Relaxed point defects in Y4C3 (I-43d)

Each is one defect in a periodic cell, named by the atoms that it adds and removes. Nearby atoms may have rearranged, and its site needn't be the most stable one. Unless it was free, the lattice is the bulk crystal's, which may come from another functional.

C in place of one Y atom (C25Y31, charge -3), loosely relaxed in r2SCAN:
56
Lattice="-7.879 -7.879 0 -7.879 0 -7.879 0 -7.879 -7.879" pbc="T T T"
Y -10.096 -9.521 -14.136
C -10.869 -11.817 -13.795
Y -13.518 -13.519 -13.5
C -7.915 -5.877 -12.586
Y -7.537 -8.221 -12.274
Y -8.172 -11.452 -12.232
C -13.782 -10.967 -11.828
C -9.802 -8.891 -11.814
Y -11.468 -11.46 -11.479
Y -12.163 -8.204 -11.428
Y -4.208 -8.222 -11.376
C -11.741 -13.782 -10.876
Y -9.46 -14.13 -10.19
Y -9.456 -6.241 -10.2
Y -6.225 -5.541 -10.241
C -8.609 -11.78 -9.879
C -6.818 -7.891 -9.87
C -8.756 -3.928 -9.789
Y -14.157 -10.144 -9.553
Y -6.281 -10.231 -9.518
Y -9.474 -9.511 -9.493
C -11.819 -9.861 -8.967
C -3.9 -9.828 -8.916
Y -11.468 -12.139 -8.151
Y -12.297 -7.594 -8.229
Y -4.402 -7.534 -8.181
Y -11.415 -4.266 -8.218
C -5.84 -12.593 -7.863
C -1.883 -7.435 -7.912
C -9.873 -6.982 -7.911
C -2.124 -6.124 -7.872
C -5.817 -5.149 -7.877
Y -8.223 -12.202 -7.566
Y -7.546 -7.524 -7.543
Y -8.113 -4.354 -7.49
C -7.856 -9.856 -6.892
C -7.81 -2.237 -6.595
Y -5.534 -10.275 -6.259
Y -10.19 -9.439 -6.213
Y -5.475 -2.296 -6.182
C -4.962 -7.913 -5.893
C -12.545 -7.888 -5.844
C -3.046 -3.812 -5.843
Y -10.269 -6.257 -5.585
Y -2.297 -6.239 -5.492
Y -5.519 -5.555 -5.509
C -7.894 -5.898 -5.055
Y -8.245 -11.419 -4.254
Y -7.481 -8.181 -4.342
C -9.757 -8.917 -3.862
C -5.841 -3.04 -3.915
Y -3.542 -3.529 -3.535
C -3.844 -5.875 -3.037
Y -6.187 -5.5 -2.286
C -6.518 -7.857 -2.223
Y -1.574 -1.58 -1.52

C in place of one Y atom (C25Y31, charge -5), loosely relaxed in r2SCAN:
56
Lattice="-7.879 -7.879 0 -7.879 0 -7.879 0 -7.879 -7.879" pbc="T T T"
Y -10.037 -9.531 -14.156
C -10.911 -11.828 -13.791
Y -13.463 -13.527 -13.5
C -7.86 -5.87 -12.61
Y -7.517 -8.231 -12.305
Y -8.15 -11.471 -12.231
C -13.771 -10.933 -11.827
C -9.782 -8.893 -11.842
Y -11.459 -11.468 -11.468
Y -4.198 -8.253 -11.394
Y -12.142 -8.211 -11.438
C -11.759 -13.806 -10.947
Y -9.435 -6.27 -10.211
Y -6.209 -5.574 -10.234
Y -9.512 -14.167 -10.091
C -8.677 -11.827 -9.861
C -6.893 -7.894 -9.889
C -8.785 -3.948 -9.823
Y -14.126 -10.157 -9.547
Y -6.248 -10.231 -9.523
Y -9.431 -9.526 -9.511
C -3.92 -9.93 -9.051
C -11.783 -9.826 -9.041
Y -12.27 -7.597 -8.246
Y -11.405 -4.279 -8.235
Y -11.429 -12.148 -8.125
Y -4.305 -7.506 -8.148
C -5.835 -12.639 -7.874
C -1.92 -7.553 -7.853
C -9.847 -6.952 -7.901
C -5.833 -5.048 -7.905
C -2.292 -6.151 -7.837
Y -8.212 -12.241 -7.554
Y -7.495 -7.551 -7.539
Y -8.114 -4.384 -7.516
C -7.852 -9.878 -6.906
C -7.765 -2.321 -6.54
Y -5.521 -10.276 -6.254
Y -10.166 -9.427 -6.192
Y -5.446 -2.35 -6.17
C -12.538 -7.922 -5.859
C -5.036 -7.914 -5.88
C -3.039 -3.777 -5.82
Y -10.236 -6.259 -5.564
Y -2.263 -6.285 -5.529
Y -5.484 -5.544 -5.549
C -7.862 -5.89 -5.104
Y -8.218 -11.438 -4.259
Y -7.445 -8.157 -4.336
C -9.734 -8.853 -3.859
C -5.837 -3.074 -3.898
Y -3.522 -3.55 -3.498
C -3.831 -5.891 -3.018
Y -6.175 -5.515 -2.296
C -6.473 -7.861 -2.234
Y -1.586 -1.571 -1.505

C in place of one Y atom (C25Y31, charge -2, atomic moments summing to 0.7 μB), loosely relaxed in r2SCAN:
56
Lattice="-7.879 -7.879 0 -7.879 0 -7.879 0 -7.879 -7.879" pbc="T T T"
Y -10.103 -9.53 -14.134
C -10.88 -11.825 -13.802
Y -13.529 -13.499 -13.524
C -7.92 -5.871 -12.574
Y -7.546 -8.216 -12.264
Y -8.171 -11.431 -12.223
C -13.767 -10.964 -11.821
C -9.814 -8.907 -11.807
Y -11.45 -11.477 -11.484
Y -12.169 -8.202 -11.438
Y -4.216 -8.211 -11.387
C -11.723 -13.786 -10.782
Y -9.422 -14.12 -10.251
Y -9.452 -6.238 -10.185
Y -6.226 -5.532 -10.246
C -8.697 -11.813 -9.873
C -6.806 -7.884 -9.865
C -8.79 -3.91 -9.787
Y -14.143 -10.149 -9.551
Y -6.268 -10.225 -9.517
Y -9.489 -9.497 -9.49
C -11.823 -9.865 -8.894
C -3.891 -9.808 -8.925
Y -11.476 -12.157 -8.184
Y -12.303 -7.581 -8.235
Y -4.417 -7.524 -8.205
Y -11.407 -4.251 -8.233
C -5.84 -12.574 -7.887
C -9.868 -7.003 -7.914
C -2.103 -6.206 -7.887
C -5.83 -5.14 -7.873
C -1.847 -7.481 -7.826
Y -8.208 -12.199 -7.56
Y -7.542 -7.53 -7.546
Y -8.122 -4.344 -7.492
C -7.857 -9.863 -6.88
C -7.814 -2.24 -6.566
Y -5.525 -10.271 -6.261
Y -10.192 -9.445 -6.234
Y -5.489 -2.274 -6.194
C -4.95 -7.903 -5.904
C -2.997 -3.865 -5.865
C -12.556 -7.859 -5.845
Y -10.268 -6.267 -5.614
Y -5.535 -5.549 -5.509
Y -2.309 -6.211 -5.448
C -7.91 -5.89 -5.003
Y -7.48 -8.187 -4.358
Y -8.234 -11.413 -4.266
C -9.765 -8.908 -3.876
C -5.839 -3.033 -3.914
Y -3.537 -3.517 -3.552
C -3.831 -5.868 -3.057
Y -6.178 -5.51 -2.304
C -6.525 -7.865 -2.229
Y -1.561 -1.592 -1.547

C in place of one Y atom (C25Y31, charge -4, atomic moments summing to 0.7 μB), loosely relaxed in r2SCAN:
56
Lattice="-7.879 -7.879 0 -7.879 0 -7.879 0 -7.879 -7.879" pbc="T T T"
Y -10.057 -9.539 -14.147
C -10.891 -11.831 -13.792
Y -13.481 -13.527 -13.505
C -7.88 -5.877 -12.609
Y -7.524 -8.231 -12.294
Y -8.153 -11.47 -12.23
C -13.772 -10.949 -11.826
C -9.789 -8.895 -11.833
Y -11.461 -11.473 -11.473
Y -12.147 -8.213 -11.435
Y -4.198 -8.247 -11.388
C -11.748 -13.804 -10.907
Y -9.44 -6.267 -10.211
Y -6.214 -5.566 -10.239
Y -9.482 -14.159 -10.137
C -8.644 -11.815 -9.872
C -6.874 -7.898 -9.889
C -8.768 -3.944 -9.813
Y -14.138 -10.155 -9.549
Y -6.255 -10.228 -9.52
Y -9.443 -9.525 -9.51
C -3.905 -9.885 -8.981
C -11.793 -9.848 -9.012
Y -12.276 -7.603 -8.241
Y -4.32 -7.514 -8.157
Y -11.404 -4.28 -8.228
Y -11.455 -12.151 -8.143
C -5.831 -12.624 -7.873
C -1.892 -7.51 -7.873
C -9.853 -6.966 -7.908
C -2.206 -6.137 -7.854
C -5.83 -5.107 -7.892
Y -8.208 -12.229 -7.563
Y -7.506 -7.543 -7.542
Y -8.112 -4.379 -7.508
C -7.848 -9.873 -6.899
C -7.78 -2.292 -6.559
Y -5.519 -10.279 -6.258
Y -10.172 -9.439 -6.205
Y -5.454 -2.33 -6.172
C -12.539 -7.911 -5.852
C -4.997 -7.92 -5.89
C -3.05 -3.796 -5.837
Y -10.242 -6.265 -5.573
Y -2.272 -6.263 -5.511
Y -5.497 -5.558 -5.53
C -7.868 -5.896 -5.081
Y -8.222 -11.434 -4.263
Y -7.459 -8.172 -4.343
C -9.741 -8.891 -3.863
C -5.835 -3.061 -3.902
Y -3.53 -3.546 -3.521
C -3.834 -5.887 -3.027
Y -6.176 -5.515 -2.294
C -6.495 -7.865 -2.23
Y -1.576 -1.592 -1.523

Y in place of one C atom (C23Y33, charge +1), loosely relaxed in r2SCAN:
56
Lattice="-7.879 -7.879 0 -7.879 0 -7.879 0 -7.879 -7.879" pbc="T T T"
Y -15.52 -15.389 -15.453
Y -10.257 -9.499 -14.151
C -10.743 -11.798 -13.818
Y -13.42 -13.079 -13.398
C -7.768 -6.036 -12.987
Y -8.199 -11.41 -12.219
C -13.811 -10.976 -11.958
Y -7.743 -8.229 -11.981
C -9.916 -9.003 -11.792
Y -11.434 -11.364 -11.48
Y -12.163 -8.201 -11.411
C -11.765 -13.816 -11.137
Y -3.969 -8.328 -10.879
Y -9.447 -14.057 -10.262
Y -6.241 -5.59 -10.233
Y -9.569 -6.246 -10.138
C -8.677 -11.807 -9.904
C -8.712 -4.056 -9.861
C -7.008 -7.812 -9.77
Y -14.176 -10.247 -9.619
Y -6.302 -10.152 -9.475
Y -9.489 -9.541 -9.433
C -11.839 -9.966 -9.09
C -3.91 -9.786 -8.824
Y -12.222 -7.672 -8.291
Y -11.389 -12.21 -8.205
Y -11.455 -4.29 -8.23
Y -4.348 -7.463 -8.083
C -5.874 -12.574 -7.897
C -9.918 -6.91 -7.876
C -2.062 -6.709 -7.942
C -5.811 -4.954 -7.852
Y -8.23 -12.166 -7.521
Y -7.607 -7.471 -7.51
Y -8.254 -4.367 -7.509
C -8.013 -2.017 -7.169
C -7.862 -9.794 -7.057
Y -5.68 -2.601 -6.583
Y -5.613 -10.121 -6.327
Y -10.151 -9.458 -6.223
C -4.841 -7.883 -5.857
C -2.746 -3.941 -5.93
Y -2.342 -6.26 -5.549
Y -10.23 -6.207 -5.531
Y -5.548 -5.631 -5.494
Y -5.342 -0.3 -5.254
C -7.864 -5.897 -4.846
Y -8.322 -11.497 -4.306
Y -7.518 -8.232 -4.254
C -5.829 -2.457 -4.078
C -9.701 -9.165 -3.861
Y -3.619 -3.471 -3.715
C -3.963 -5.817 -3.126
Y -6.247 -5.525 -2.28
C -6.769 -7.851 -1.995
Y -1.489 -1.753 -1.492

Y in place of one C atom (C23Y33, charge +5), loosely relaxed in r2SCAN:
56
Lattice="-7.879 -7.879 0 -7.879 0 -7.879 0 -7.879 -7.879" pbc="T T T"
Y -15.382 -15.45 -15.381
Y -10.148 -9.499 -14.146
C -10.643 -11.909 -13.883
Y -13.895 -13.192 -12.968
C -8.102 -5.908 -12.42
Y -8.194 -11.46 -12.129
Y -7.594 -8.29 -12.099
C -13.919 -11.003 -11.897
C -9.832 -9.038 -11.838
Y -12.107 -8.334 -11.597
Y -11.461 -11.507 -11.502
Y -4.274 -8.326 -11.37
C -11.843 -13.843 -10.894
Y -9.538 -6.28 -10.156
Y -9.485 -14.134 -10.098
Y -6.297 -5.641 -10.047
C -8.82 -11.865 -9.82
C -6.995 -7.893 -9.787
C -9.097 -3.896 -9.736
Y -14.212 -10.401 -9.514
Y -6.339 -10.169 -9.5
Y -9.479 -9.578 -9.497
C -11.853 -10.04 -9.164
C -3.95 -9.708 -9.173
Y -12.293 -7.864 -8.697
Y -11.464 -12.208 -8.228
Y -4.286 -7.568 -8.184
C -1.943 -6.971 -7.847
C -5.96 -4.814 -7.824
C -5.849 -12.789 -7.718
C -10.011 -7.105 -7.722
Y -8.248 -12.195 -7.525
Y -7.55 -7.598 -7.502
Y -8.348 -4.291 -7.453
C -7.883 -9.894 -7.007
C -7.856 -1.99 -6.898
Y -11.851 -5.949 -6.723
Y -5.618 -10.305 -6.314
Y -10.136 -9.488 -6.315
Y -5.617 -2.484 -6.338
C -5.018 -7.988 -5.941
C -2.945 -3.918 -5.928
Y -5.536 -5.656 -5.553
Y -2.351 -6.246 -5.537
Y -9.775 -6.439 -5.138
C -7.666 -5.957 -4.561
Y -8.485 -11.415 -4.197
Y -7.327 -8.335 -4.22
C -9.775 -8.759 -4.011
C -5.938 -2.722 -3.996
Y -3.694 -3.57 -3.685
C -3.97 -5.968 -3.069
Y -6.265 -5.619 -2.296
C -6.769 -7.987 -1.872
Y -1.556 -1.497 -1.63
Y -3.493 -3.975 -0.692

Y in place of one C atom (C23Y33, charge +7), loosely relaxed in r2SCAN:
56
Lattice="-7.879 -7.879 0 -7.879 0 -7.879 0 -7.879 -7.879" pbc="T T T"
Y -10.18 -9.329 -14.088
C -10.569 -11.674 -13.863
Y -13.469 -13.214 -13.216
C -7.861 -6.029 -13.002
Y -8.218 -11.361 -12.186
C -13.806 -10.969 -11.855
Y -7.784 -8.124 -11.841
Y -11.381 -11.368 -11.614
C -9.932 -9.077 -11.639
Y -12.165 -8.208 -11.408
Y -4.275 -8.283 -11.187
C -11.764 -13.753 -11.14
Y -9.441 -14.226 -10.471
Y -9.548 -6.129 -10.083
Y -6.168 -5.426 -10.105
C -8.85 -11.83 -9.793
C -6.787 -7.765 -9.772
C -8.702 -3.924 -9.756
Y -14.208 -10.068 -9.482
Y -6.414 -10.066 -9.507
Y -9.703 -9.498 -9.294
C -4.041 -9.841 -9.095
Y -10.995 -12.548 -8.512
Y -12.252 -7.246 -8.458
C -12.06 -9.699 -8.306
Y -4.452 -7.569 -8.166
Y -11.518 -4.166 -8.192
C -2.161 -6.85 -8.033
C -9.963 -6.969 -7.868
C -5.836 -13.078 -7.764
C -5.77 -5.229 -7.751
Y -7.78 -15.088 -7.696
Y -7.585 -7.399 -7.557
Y -8.112 -12.06 -7.424
Y -8.217 -4.167 -7.418
C -7.854 -1.786 -7.086
C -7.82 -9.748 -6.953
Y -4.894 -3.369 -6.683
Y -10.115 -9.434 -6.264
Y -5.567 -10.114 -6.224
Y -5.981 -0.99 -6.139
C -2.716 -3.949 -5.953
C -4.691 -7.968 -5.82
Y -2.427 -6.222 -5.584
Y -10.196 -6.145 -5.591
Y -5.622 -5.845 -5.386
C -7.927 -5.893 -4.825
Y -7.582 -8.312 -4.31
C -5.859 -2.397 -4.269
Y -8.304 -11.534 -4.238
C -9.878 -8.921 -3.905
Y -3.644 -3.464 -3.596
C -3.986 -5.823 -2.943
Y -6.34 -5.482 -2.308
C -6.88 -7.78 -2.064
Y -1.635 -1.633 -1.557

Y in place of one C atom (C23Y33, charge -1, atomic moments summing to 1.5 μB), relaxed in r2SCAN:
56
Lattice="-7.879 -7.879 0 -7.879 0 -7.879 0 -7.879 -7.879" pbc="T T T"
Y -13.695 -14.779 -14.262
Y -10.241 -9.596 -14.084
C -10.666 -11.858 -13.632
Y -13.141 -12.762 -12.915
C -7.712 -5.892 -12.817
Y -8.209 -11.578 -12.197
Y -7.533 -8.278 -12.027
C -13.77 -10.631 -11.882
C -9.846 -8.807 -11.781
Y -12.248 -8.264 -11.527
Y -4.365 -8.213 -11.47
Y -11.281 -11.296 -11.221
C -11.847 -13.65 -10.728
Y -9.587 -14.144 -10.265
Y -9.575 -6.31 -10.242
Y -6.327 -5.615 -10.113
C -8.741 -11.86 -9.88
C -8.799 -4.055 -9.93
C -6.76 -7.918 -9.75
Y -14.145 -10.305 -9.519
Y -6.22 -10.298 -9.466
Y -9.352 -9.557 -9.397
C -11.703 -9.998 -9.028
C -3.92 -9.923 -8.825
Y -12.088 -7.77 -8.479
Y -4.273 -7.587 -8.278
Y -11.437 -12.263 -8.137
Y -11.449 -4.411 -8.08
C -9.822 -6.836 -7.928
C -2.066 -6.659 -7.922
Y -7.863 -15.652 -7.797
C -5.858 -12.537 -7.763
C -5.919 -4.794 -7.815
Y -8.232 -12.271 -7.485
Y -7.557 -7.541 -7.477
Y -8.322 -4.44 -7.549
C -8.102 -2.142 -7.223
C -7.962 -9.846 -6.987
Y -5.657 -10.106 -6.385
Y -5.77 -2.399 -6.388
Y -10.22 -9.548 -6.183
C -4.849 -7.872 -5.972
C -2.774 -4.002 -5.832
Y -10.21 -6.334 -5.574
Y -2.261 -6.348 -5.54
Y -5.544 -5.622 -5.528
C -7.848 -5.983 -4.96
Y -8.27 -11.534 -4.331
Y -7.529 -8.276 -4.224
C -5.94 -2.778 -4.004
C -9.89 -8.751 -3.918
Y -3.678 -3.622 -3.599
C -4.022 -5.927 -2.976
Y -6.273 -5.601 -2.161
C -6.727 -7.931 -2.019
Y -1.665 -1.832 -1.648

Y in place of one C atom (C23Y33, charge -3, atomic moments summing to 1.6 μB), loosely relaxed in r2SCAN:
56
Lattice="-7.879 -7.879 0 -7.879 0 -7.879 0 -7.879 -7.879" pbc="T T T"
Y -15.417 -15.51 -15.463
Y -10.196 -9.534 -14.142
C -10.737 -11.831 -13.738
Y -13.595 -13.052 -13.407
C -8.01 -5.81 -12.546
Y -8.274 -11.503 -12.192
Y -7.523 -8.158 -12.197
C -13.785 -10.885 -11.896
C -9.833 -8.87 -11.876
Y -12.147 -8.293 -11.518
Y -11.455 -11.493 -11.426
Y -4.206 -8.231 -11.159
C -11.779 -13.773 -10.439
Y -9.444 -6.245 -10.289
Y -9.438 -14.143 -10.195
Y -6.286 -5.623 -10.239
C -8.901 -11.817 -9.878
C -6.942 -7.93 -9.852
C -8.931 -3.913 -9.851
Y -9.417 -9.505 -9.562
Y -14.122 -10.21 -9.499
Y -6.24 -10.247 -9.486
C -11.762 -9.918 -9.216
C -3.939 -9.792 -8.843
Y -12.043 -7.571 -8.566
Y -11.473 -12.193 -8.285
Y -4.213 -7.459 -8.191
Y -11.439 -4.353 -8.169
C -9.732 -6.639 -7.954
C -5.96 -12.471 -7.932
C -1.909 -6.76 -7.832
C -5.93 -4.876 -7.849
Y -8.29 -12.173 -7.569
Y -7.537 -7.52 -7.568
Y -8.286 -4.359 -7.603
C -7.909 -9.805 -6.979
C -7.94 -2.037 -6.978
Y -5.606 -10.146 -6.349
Y -10.198 -9.564 -6.2
Y -5.635 -2.595 -6.232
C -4.95 -7.877 -5.929
Y -12.738 -7.66 -5.924
C -3.036 -3.957 -5.922
Y -10.135 -6.279 -5.625
Y -2.311 -6.242 -5.525
Y -5.577 -5.589 -5.524
C -7.874 -5.952 -4.781
Y -8.298 -11.378 -4.26
Y -7.514 -8.266 -4.26
C -9.752 -9.047 -3.89
C -5.936 -3.238 -3.889
Y -3.575 -3.606 -3.579
C -3.945 -5.968 -2.931
Y -6.261 -5.523 -2.354
C -6.835 -7.879 -1.987
Y -1.597 -1.66 -1.571

Y in place of one C atom (C23Y33, charge +4, atomic moments summing to 0.7 μB), relaxed in r2SCAN:
56
Lattice="-7.879 -7.879 0 -7.879 0 -7.879 0 -7.879 -7.879" pbc="T T T"
Y -15.391 -15.438 -15.369
Y -10.167 -9.501 -14.149
C -10.644 -11.917 -13.884
Y -13.886 -13.231 -12.975
C -8.125 -5.904 -12.445
Y -8.194 -11.464 -12.139
Y -7.619 -8.281 -12.093
C -13.929 -11.018 -11.898
C -9.854 -9.055 -11.831
Y -12.117 -8.322 -11.589
Y -11.465 -11.511 -11.504
Y -4.287 -8.287 -11.439
C -11.837 -13.837 -10.866
Y -9.539 -6.268 -10.161
Y -9.487 -14.138 -10.093
Y -6.299 -5.63 -10.058
C -8.799 -11.873 -9.825
C -6.983 -7.888 -9.798
C -9.101 -3.901 -9.732
Y -14.222 -10.402 -9.512
Y -6.335 -10.162 -9.5
Y -9.483 -9.594 -9.494
C -11.856 -10.044 -9.178
C -3.956 -9.72 -9.181
Y -12.293 -7.882 -8.663
Y -11.478 -12.194 -8.229
Y -4.294 -7.574 -8.214
C -1.959 -6.96 -7.851
C -9.974 -7.066 -7.756
C -5.96 -4.825 -7.827
C -5.847 -12.824 -7.712
Y -8.244 -12.196 -7.519
Y -7.541 -7.59 -7.509
Y -8.351 -4.291 -7.451
C -7.878 -9.893 -7.047
C -7.87 -1.982 -6.903
Y -11.817 -5.98 -6.719
Y -5.632 -10.301 -6.31
Y -10.119 -9.471 -6.293
Y -5.619 -2.439 -6.326
C -4.989 -7.991 -5.951
C -2.948 -3.901 -5.928
Y -2.374 -6.24 -5.536
Y -5.541 -5.649 -5.545
Y -9.776 -6.465 -5.133
C -7.658 -5.962 -4.559
Y -8.494 -11.412 -4.189
Y -7.315 -8.34 -4.191
C -9.721 -8.78 -3.987
C -5.947 -2.731 -3.999
Y -3.698 -3.556 -3.676
C -3.966 -5.952 -3.068
Y -6.262 -5.619 -2.289
C -6.726 -7.985 -1.854
Y -1.569 -1.504 -1.617
Y -3.505 -3.989 -0.674

Y in place of one C atom (C23Y33, charge -2, atomic moments summing to 0.7 μB), relaxed in r2SCAN:
56
Lattice="-7.879 -7.879 0 -7.879 0 -7.879 0 -7.879 -7.879" pbc="T T T"
Y -15.719 -15.642 -15.659
Y -13.595 -14.856 -14.264
Y -10.246 -9.598 -14.091
C -10.666 -11.859 -13.63
Y -13.185 -12.776 -12.957
C -7.714 -5.88 -12.847
Y -8.218 -11.578 -12.198
Y -7.526 -8.27 -12.044
C -13.79 -10.613 -11.87
C -9.84 -8.797 -11.795
Y -12.247 -8.268 -11.528
Y -4.351 -8.211 -11.474
Y -11.316 -11.312 -11.235
C -11.836 -13.639 -10.671
Y -9.567 -14.137 -10.255
Y -9.583 -6.324 -10.24
Y -6.325 -5.613 -10.126
C -8.719 -11.865 -9.877
C -8.838 -4.059 -9.926
C -6.777 -7.909 -9.756
Y -14.147 -10.281 -9.493
Y -6.219 -10.288 -9.457
Y -9.349 -9.568 -9.413
C -11.693 -10.016 -9.061
C -3.916 -9.906 -8.814
Y -12.091 -7.802 -8.493
Y -4.268 -7.569 -8.275
Y -11.441 -12.271 -8.15
Y -11.445 -4.415 -8.073
C -9.808 -6.822 -7.92
C -2.059 -6.648 -7.905
C -5.856 -12.532 -7.757
C -5.926 -4.809 -7.82
Y -8.333 -4.443 -7.553
Y -8.224 -12.289 -7.47
Y -7.555 -7.536 -7.479
C -8.115 -2.143 -7.231
C -7.956 -9.852 -7.007
Y -5.663 -10.103 -6.374
Y -5.762 -2.408 -6.383
Y -10.212 -9.554 -6.191
C -4.86 -7.87 -5.967
C -2.798 -3.994 -5.834
Y -10.228 -6.35 -5.585
Y -2.272 -6.337 -5.528
Y -5.546 -5.615 -5.52
C -7.85 -5.976 -4.945
Y -8.277 -11.522 -4.316
Y -7.526 -8.27 -4.221
C -5.942 -2.77 -3.988
C -9.878 -8.775 -3.92
Y -3.673 -3.61 -3.59
C -4.022 -5.927 -2.999
Y -6.269 -5.593 -2.161
C -6.742 -7.908 -2.024
Y -1.66 -1.822 -1.637

Y in place of one C atom (C23Y33, charge -4, atomic moments summing to 0.9 μB), loosely relaxed in r2SCAN:
56
Lattice="-7.879 -7.879 0 -7.879 0 -7.879 0 -7.879 -7.879" pbc="T T T"
Y -15.41 -15.52 -15.454
Y -10.207 -9.537 -14.152
C -10.764 -11.827 -13.755
Y -13.616 -13.061 -13.495
C -8 -5.827 -12.549
Y -8.272 -11.497 -12.189
Y -7.547 -8.166 -12.199
C -13.77 -10.861 -11.882
C -9.854 -8.889 -11.875
Y -12.157 -8.286 -11.502
Y -11.467 -11.506 -11.437
Y -4.201 -8.308 -11.114
C -11.776 -13.8 -10.443
Y -9.445 -6.237 -10.288
Y -6.285 -5.643 -10.257
Y -9.437 -14.152 -10.205
C -8.919 -11.816 -9.888
C -6.992 -7.929 -9.855
C -8.89 -3.92 -9.852
Y -9.431 -9.508 -9.554
Y -14.118 -10.216 -9.508
Y -6.251 -10.238 -9.476
C -11.769 -9.917 -9.175
C -3.931 -9.781 -8.852
Y -12.053 -7.568 -8.508
Y -11.474 -12.194 -8.287
Y -4.216 -7.44 -8.194
Y -11.44 -4.34 -8.199
C -5.964 -12.437 -7.978
C -9.745 -6.623 -7.952
C -5.914 -4.891 -7.864
C -1.91 -6.754 -7.832
Y -8.299 -12.175 -7.587
Y -7.549 -7.514 -7.571
Y -8.266 -4.353 -7.601
C -7.905 -9.796 -7.023
C -7.974 -2.03 -7.004
Y -5.608 -10.14 -6.337
Y -10.199 -9.584 -6.184
Y -5.625 -2.544 -6.217
C -4.971 -7.863 -5.923
C -3.004 -3.978 -5.926
Y -12.708 -7.672 -5.782
Y -10.139 -6.26 -5.632
Y -2.303 -6.253 -5.525
Y -5.585 -5.562 -5.535
C -7.883 -5.947 -4.774
Y -8.282 -11.382 -4.273
Y -7.503 -8.262 -4.255
C -9.718 -9.071 -3.872
C -5.937 -3.245 -3.877
Y -3.568 -3.592 -3.605
C -3.934 -5.958 -2.935
Y -6.246 -5.516 -2.366
C -6.81 -7.876 -1.981
Y -1.571 -1.671 -1.561

One C vacancy (C47Y64, charge +2), relaxed in r2SCAN:
111
Lattice="7.879 7.879 -7.879 7.879 7.879 7.879 7.879 -7.879 -7.879" pbc="T T T"
C 15.776 1.932 -12.828
C 13.776 -1.017 -11.813
Y 12.167 4.274 -11.479
C 11.808 1.96 -10.838
Y 14.134 1.597 -10.198
Y 17.392 2.289 -10.215
C 14.755 3.928 -9.843
Y 17.364 5.528 -9.516
Y 9.497 5.569 -9.49
Y 14.129 6.257 -9.494
C 11.798 -1.997 -8.859
C 19.687 5.89 -8.906
C 11.808 5.939 -8.758
Y 11.468 0.332 -8.237
Y 12.185 3.563 -8.245
C 13.777 0.971 -7.886
C 17.747 2.901 -7.898
C 9.84 3.007 -7.858
C 9.859 -5.098 -7.833
Y 8.189 -7.493 -7.551
Y 7.542 -4.314 -7.512
Y 8.215 0.347 -7.531
Y 15.422 3.557 -7.534
Y 16.112 8.219 -7.528
C 7.882 -1.983 -6.94
C 7.906 5.913 -6.906
C 15.769 5.889 -6.906
Y 10.202 -2.305 -6.259
Y 13.437 -1.624 -6.263
Y 10.184 5.435 -6.333
Y 18.087 5.543 -6.259
Y 13.472 6.221 -6.309
Y 21.307 6.255 -6.258
C 10.842 -0.017 -5.909
C 12.786 3.922 -5.928
C 18.731 7.861 -5.914
Y 5.557 1.61 -5.558
Y 13.43 1.606 -5.564
Y 10.208 2.278 -5.558
Y 21.295 9.481 -5.564
Y 18.088 10.183 -5.563
Y 10.184 -5.462 -5.478
Y 13.462 9.511 -5.519
C 15.76 1.959 -4.959
C 7.877 1.956 -4.918
C 15.763 9.839 -4.949
Y 7.491 -3.61 -4.283
Y 8.217 -0.36 -4.293
Y 7.534 4.282 -4.305
Y 15.408 4.273 -4.301
Y 8.189 7.471 -4.268
Y 16.112 7.515 -4.299
C 9.834 -3.074 -3.972
C 9.851 5.045 -3.992
C 13.765 6.852 -3.962
C 5.91 -1.039 -3.944
C 13.784 -1.012 -3.942
C 17.73 4.913 -3.941
Y 11.476 -0.357 -3.579
Y 4.288 4.274 -3.573
Y 12.155 4.293 -3.614
Y 19.337 7.513 -3.586
Y 11.486 7.432 -3.479
C 11.816 9.786 -3.12
C 11.806 1.971 -2.992
C 3.946 1.934 -2.881
Y 6.284 1.617 -2.315
Y 14.129 1.614 -2.333
Y 9.488 2.299 -2.315
Y 17.354 2.316 -2.332
Y 14.127 9.473 -2.327
Y 17.369 10.205 -2.313
C 8.844 -0.019 -1.972
C 6.945 3.931 -1.978
C 14.833 3.911 -1.964
C 8.852 7.858 -1.968
C 16.713 7.877 -1.98
C 14.757 11.795 -1.981
Y 9.467 5.54 -1.61
Y 17.357 5.561 -1.629
Y 6.249 6.235 -1.604
Y 14.171 6.23 -1.625
Y 14.142 14.132 -1.624
C 11.825 5.917 -1.1
Y 3.597 0.41 -0.46
Y 11.455 0.331 -0.358
Y 12.169 3.585 -0.371
Y 4.272 3.565 -0.331
Y 11.459 8.215 -0.324
Y 12.175 11.464 -0.341
C 5.877 0.972 0.011
C 13.771 0.977 -0.011
C 9.859 2.933 -0.007
C 13.781 8.886 -0.003
Y 15.38 11.454 0.342
Y 7.531 3.574 0.361
Y 8.223 8.222 0.352
C 7.884 5.894 0.973
Y 10.191 5.539 1.623
Y 13.446 6.246 1.615
C 4.92 3.937 1.972
C 12.803 3.924 1.959
C 10.85 7.861 1.967
C 12.805 11.816 1.972
Y 10.197 10.188 2.315
Y 7.535 4.289 3.591
Y 8.224 7.518 3.579
C 9.856 4.943 3.947
Y 4.31 4.297 4.296
Y 11.465 7.509 4.262
C 8.843 7.879 5.895
